Relaxed structures: I-42m Cu2ZnSiTe4(001) on Cmc21 Al4CO4(010)

3 cells of Cu2ZnSiTe4(001) on 2 of Al4CO4(010), with [010] along [100]; the film is strained by +1.6% and −3.7% in the plane and +1.4% along its normal. The learned potential PET-MAD placed the film on the substrate, for up to three pairs of terminations. DFT then relaxed up to 6 Å on each side of the interface, with the rest of the substrate held and the rest of the film rigid, and the same atoms of each slab alone.

The strained slab of I-42m Cu2ZnSiTe4(001) alone (24 Cu, 12 Si, 48 Te and 12 Zn atoms), relaxed in r2SCAN+rVV10:
96
Lattice="5.7319 0 0 0 18.1464 0 0 0 35.84" pbc="T T F"
Cu 0.132 5.939 7.077
Cu 0.132 11.988 7.079
Cu 0.133 18.037 7.078
Te 1.861 1.509 7.331
Te 4.159 4.297 7.33
Te 1.861 7.557 7.332
Te 4.158 10.346 7.331
Te 1.861 13.607 7.332
Te 4.158 16.395 7.33
Zn 0.141 2.9 8.863
Si 3.006 5.923 8.934
Zn 0.141 8.948 8.863
Si 3.006 11.972 8.934
Zn 0.14 14.998 8.863
Si 3.006 18.021 8.933
Te 4.42 1.34 10.473
Te 1.588 4.463 10.473
Te 4.42 7.388 10.473
Te 1.588 10.511 10.474
Te 4.42 13.437 10.473
Te 1.588 16.56 10.474
Cu 3.006 2.901 11.912
Cu 0.138 5.927 11.921
Cu 3.006 8.95 11.912
Cu 0.138 11.976 11.921
Cu 3.006 14.999 11.912
Cu 0.138 18.025 11.921
Te 1.537 1.431 13.367
Te 4.484 4.362 13.367
Te 1.537 7.48 13.367
Te 4.484 10.411 13.367
Te 1.537 13.529 13.367
Te 4.484 16.46 13.367
Si 0.141 2.895 14.917
Zn 3.008 5.92 14.921
Si 0.141 8.944 14.917
Zn 3.008 11.969 14.921
Si 0.141 14.993 14.917
Zn 3.008 18.018 14.921
Te 4.476 1.435 16.471
Te 1.528 4.365 16.468
Te 4.476 7.484 16.471
Te 1.528 10.414 16.468
Te 4.476 13.533 16.471
Te 1.528 16.463 16.468
Cu 3.003 2.903 17.926
Cu 0.14 5.926 17.917
Cu 3.003 8.952 17.926
Cu 0.14 11.974 17.917
Cu 3.003 15.001 17.926
Cu 0.14 18.023 17.917
Te 1.618 1.338 19.372
Te 4.403 4.455 19.372
Te 1.618 7.387 19.372
Te 4.403 10.504 19.372
Te 1.618 13.436 19.372
Te 4.403 16.553 19.372
Zn 0.142 2.896 20.926
Si 3.007 5.919 20.922
Zn 0.142 8.944 20.926
Si 3.007 11.968 20.922
Zn 0.142 14.993 20.926
Si 3.007 18.017 20.922
Te 4.394 1.341 22.473
Te 1.611 4.459 22.476
Te 4.394 7.39 22.473
Te 1.611 10.508 22.476
Te 4.394 13.438 22.473
Te 1.611 16.557 22.476
Cu 3.006 2.901 23.922
Cu 0.138 5.927 23.931
Cu 3.006 8.95 23.922
Cu 0.138 11.976 23.931
Cu 3.006 14.999 23.922
Cu 0.138 18.025 23.931
Te 1.557 1.439 25.379
Te 4.454 4.363 25.378
Te 1.557 7.488 25.379
Te 4.454 10.412 25.378
Te 1.557 13.537 25.379
Te 4.454 16.461 25.378
Si 0.139 2.9 26.921
Si 0.139 8.948 26.921
Si 0.139 14.997 26.921
Zn 3.005 5.924 26.989
Zn 3.005 11.973 26.989
Zn 3.005 18.021 26.989
Te 4.726 1.266 28.507
Te 1.281 4.532 28.502
Te 4.726 7.315 28.507
Te 1.281 10.581 28.502
Te 4.726 13.364 28.507
Te 1.281 16.63 28.502
Cu 2.998 2.893 28.735
Cu 2.998 8.942 28.735
Cu 2.998 14.991 28.735
